Relaxed crystal structures

AgMgGaSe3 (C222), relaxed in r2SCAN+rVV10:
{"group": "C222", "cell": {"a": 16.849, "b": 5.828, "c": 6.108}, "sites": [["Mg", "2a", 0, 0, 0], ["Mg", "2c", 0.5, 0, 0.5], ["Ag", "4e", 0.3311, 0, 0], ["Ga", "4f", 0.168, 0, 0.5], ["Se", "8l", 0.0864, 0.2343, 0.2612], ["Se", "4k", 0.25, 0.25, 0.7214]]}

AgPt2Se4 (P2/m), relaxed in r2SCAN+rVV10:
{"group": "P2/m", "cell": {"a": 6.527, "b": 7.46, "c": 7.125, "beta": 117.56}, "sites": [["Ag", "2m", 0.234, 0, 0.4186], ["Pt", "1b", 0, 0.5, 0], ["Pt", "1h", 0.5, 0.5, 0.5], ["Pt", "2j", 0.5, 0.2554, 0], ["Se", "2m", 0.2451, 0, 0.7856], ["Se", "2n", 0.225, 0.5, 0.7903], ["Se", "4o", 0.2997, 0.2768, 0.2256]]}

AgPt2Se2S2 (P2/m), relaxed in r2SCAN+rVV10:
{"group": "P2/m", "cell": {"a": 6.417, "b": 7.345, "c": 6.777, "beta": 117.53}, "sites": [["Ag", "2m", 0.2276, 0, 0.379], ["Pt", "1b", 0, 0.5, 0], ["Pt", "1h", 0.5, 0.5, 0.5], ["Pt", "2j", 0.5, 0.2577, 0], ["Se", "2m", 0.2456, 0, 0.7718], ["Se", "2n", 0.2194, 0.5, 0.769], ["S", "4o", 0.2994, 0.2859, 0.2199]]}
